Relaxed structures: I41/amd YPO4(100) on P-3m1 CaMg2N2(0001)

1 cell of YPO4(100) on 4 of CaMg2N2(0001), with [001] along [1-100]; the film is strained by +2.7% and +1.3% in the plane and −0.6% along its normal. The learned potential PET-MAD placed the film on the substrate, for up to three pairs of terminations. DFT then relaxed up to 6 Å on each side of the interface, with the rest of the substrate held and the rest of the film rigid, and the same atoms of each slab alone.

The interface (12 Ca, 24 Mg, 24 N, 48 O, 12 P and 12 Y atoms), relaxed in r2SCAN+rVV10:
132
Lattice="0 6.1023 0 -7.0463 0 0 0 0 51.2" pbc="T T F"
Mg -5.285 1.019 6.773
Mg -1.761 1.019 6.773
Mg -3.523 4.07 6.773
Mg 0 4.07 6.773
N -3.522 2.035 7.364
N 0.001 2.035 7.364
N -5.284 5.086 7.364
N -1.761 5.086 7.364
Ca -7.04 0.004 8.966
Ca -3.517 0.004 8.966
Ca -5.278 3.055 8.966
Ca -1.755 3.055 8.966
N -5.284 1.017 10.592
N -1.761 1.017 10.592
N -7.045 4.068 10.592
N -3.522 4.068 10.592
Mg -3.522 2.034 11.137
Mg 0.001 2.034 11.137
Mg -5.284 5.085 11.137
Mg -1.761 5.085 11.137
Mg -5.285 1.017 12.826
Mg -1.762 1.017 12.826
Mg -3.523 4.068 12.826
Mg 0 4.068 12.826
N -3.523 2.034 13.384
N 0 2.034 13.384
N -5.285 5.085 13.384
N -1.762 5.085 13.384
Ca -3.523 0 15.001
Ca 0 0 15.001
Ca -5.285 3.051 15.001
Ca -1.762 3.051 15.001
N -5.285 1.017 16.617
N -1.762 1.017 16.617
N -3.523 4.068 16.617
N 0 4.068 16.617
Mg -3.523 2.034 17.176
Mg 0 2.034 17.176
Mg -5.285 5.085 17.176
Mg -1.762 5.085 17.176
Mg -1.761 1.022 18.846
Mg -5.285 1.019 18.881
Mg -3.514 4.061 18.88
Mg -0.009 4.061 18.88
N -3.522 2.017 19.424
N -0.001 2.017 19.424
N -5.285 5.096 19.439
N -1.762 5.104 19.424
Ca -5.285 3.181 21.027
Ca -3.448 6.045 21.042
Ca -0.075 6.046 21.042
Ca -1.761 3.003 21.051
N -7.036 4.073 22.423
N -3.533 4.073 22.422
N -1.761 0.999 22.777
Mg -1.762 4.972 23.206
Mg -3.467 2.154 23.413
Mg -0.056 2.154 23.414
Mg -5.284 4.994 23.416
N -5.284 1.109 23.778
O -5.284 3.897 25.096
O -1.761 4.271 25.07
Y -5.284 1.64 26.001
O -2.961 2.209 25.999
O -0.561 2.21 25.998
P -1.761 3.188 26.155
Y -1.761 0.112 26.319
P -5.283 4.755 26.368
O -6.515 5.704 26.381
O -4.052 5.705 26.381
O -1.761 4.027 27.443
O -5.283 3.702 27.482
O -1.76 0.678 28.453
O -5.285 1.077 28.458
P -5.285 0.089 29.638
O -6.501 5.225 29.649
P -1.759 1.636 29.679
O -2.972 2.585 29.68
O -0.548 2.589 29.678
Y -5.283 3.119 29.659
Y -1.761 4.663 29.678
O -4.066 5.228 29.651
O -1.755 0.638 30.858
O -5.289 1.05 30.858
O -5.278 3.687 31.877
O -1.767 4.101 31.877
Y -1.761 0.079 33.073
Y -5.284 1.607 33.073
O -2.971 2.162 33.073
O -0.542 2.169 33.072
P -1.759 3.12 33.073
P -5.284 4.669 33.072
O -6.501 5.621 33.072
O -4.072 5.626 33.073
O -5.278 3.689 34.268
O -1.765 4.101 34.268
O -1.754 0.636 35.288
O -5.29 1.049 35.287
P -5.282 0.069 36.483
P -1.761 1.618 36.482
O -2.978 2.57 36.483
O -0.549 2.575 36.483
Y -5.284 3.13 36.483
Y -1.76 4.658 36.483
O -6.494 5.213 36.483
O -4.066 5.22 36.483
O -1.755 0.638 37.679
O -5.289 1.05 37.678
O -5.278 3.687 38.698
O -1.767 4.101 38.698
Y -1.761 0.099 39.901
Y -5.285 1.587 39.9
O -2.977 2.177 39.9
O -0.546 2.18 39.897
P -1.762 3.132 39.901
P -5.283 4.656 39.901
O -6.5 5.608 39.896
O -4.069 5.612 39.899
O -5.284 3.663 41.093
O -1.761 4.126 41.093
O -1.758 0.725 42.094
O -5.286 0.958 42.094
Y -5.284 3.014 43.261
Y -1.76 4.769 43.263
P -5.284 0.039 43.375
P -1.76 1.645 43.375
O -2.959 2.646 43.384
O -0.561 2.647 43.385
O -6.482 5.139 43.386
O -4.084 5.141 43.384
O -1.76 0.62 44.487
O -5.283 1.065 44.488

The strained slab of I41/amd YPO4(100) alone (48 O, 12 P and 12 Y atoms), relaxed in r2SCAN+rVV10:
72
Lattice="0 6.1023 0 -7.0463 0 0 0 0 33.6" pbc="T T F"
O -5.283 3.645 7.093
O -1.76 4.098 7.093
O -2.958 2.067 8.189
O -0.561 2.067 8.19
P -1.76 3.07 8.205
P -5.283 4.673 8.205
O -6.482 5.676 8.19
O -4.085 5.676 8.189
Y -5.283 1.696 8.312
Y -1.76 6.047 8.312
O -5.282 3.759 9.487
O -1.761 3.984 9.487
O -1.76 0.59 10.484
O -5.284 1.051 10.484
P -5.284 0.058 11.678
P -1.759 1.583 11.678
O -2.976 2.536 11.679
O -0.544 2.539 11.678
Y -5.283 3.127 11.682
Y -1.76 4.617 11.682
O -6.5 5.205 11.678
O -4.067 5.207 11.68
O -1.755 0.615 12.88
O -5.288 1.028 12.88
O -5.277 3.664 13.899
O -1.767 4.078 13.899
Y -1.761 0.056 15.095
Y -5.283 1.584 15.095
O -2.971 2.139 15.095
O -0.542 2.146 15.095
P -1.759 3.098 15.095
P -5.284 4.646 15.094
O -6.5 5.598 15.095
O -4.072 5.603 15.095
O -5.278 3.666 16.291
O -1.765 4.079 16.29
O -1.754 0.613 17.31
O -5.29 1.026 17.31
P -5.282 0.046 18.505
P -1.761 1.595 18.505
O -2.977 2.547 18.505
O -0.549 2.552 18.506
Y -5.284 3.107 18.505
Y -1.76 4.635 18.506
O -6.494 5.19 18.506
O -4.065 5.197 18.505
O -1.755 0.615 19.701
O -5.288 1.028 19.701
O -5.277 3.664 20.72
O -1.767 4.078 20.72
Y -1.761 0.076 21.923
Y -5.285 1.564 21.922
O -2.976 2.154 21.922
O -0.545 2.157 21.919
P -1.762 3.109 21.923
P -5.282 4.633 21.923
O -6.499 5.585 21.918
O -4.068 5.589 21.921
O -5.284 3.641 23.116
O -1.761 4.103 23.115
O -1.757 0.702 24.116
O -5.285 0.935 24.116
Y -5.283 2.991 25.284
Y -1.76 4.747 25.285
P -5.283 0.016 25.397
P -1.759 1.622 25.397
O -2.958 2.623 25.407
O -0.56 2.624 25.407
O -6.481 5.117 25.408
O -4.084 5.118 25.406
O -1.759 0.598 26.51
O -5.283 1.042 26.51
